Relaxed structures from a DFT study of the gas-phase abstraction Ir(EtCp)(cod) + OH → Ir(cyclo[CH2CH2CHCHCH2CHCHCH])(EtCp) + H2O; cod: 1,5-cyclooctadiene

They can include metastable forms and fragments. Learned potentials proposed many of the starting structures.

The reactants' complex (15 C, 22 H, 1 Ir and 1 O atoms, doublet), relaxed in ωB97X-D3(BJ):
39
pbc="F F F"
Ir -0.093 0.23 0.33
C 1.874 -3.318 0.655
H 1.866 -4.417 0.724
H 1.142 -3.014 -0.109
H 2.88 -3.015 0.322
C 1.502 -2.689 1.995
H 2.227 -2.996 2.772
H 0.513 -3.056 2.309
C 1.437 -1.191 1.967
C 2.061 -0.326 1.009
H 2.803 -0.631 0.272
C 1.699 1.036 1.309
H 2.148 1.935 0.89
C 0.739 0.974 2.374
H 0.269 1.83 2.857
C 0.618 -0.387 2.786
H -0.093 -0.765 3.521
C -2.019 1.015 0.126
H -2.552 0.942 1.081
C -1.054 2.07 -0.002
H -0.928 2.714 0.876
C -0.748 2.749 -1.336
H -0.569 3.822 -1.167
H -1.629 2.692 -1.992
C 0.479 2.11 -1.997
H 1.386 2.639 -1.665
H 0.449 2.205 -3.098
C 0.628 0.654 -1.594
H 1.647 0.266 -1.705
C -0.421 -0.319 -1.674
H -0.105 -1.358 -1.813
C -1.82 0.012 -2.196
H -2.227 -0.867 -2.717
H -1.751 0.803 -2.959
C -2.769 0.425 -1.056
H -3.545 1.125 -1.416
H -3.308 -0.462 -0.689
O -1.035 -1.618 0.837
H -1.701 -1.817 0.173
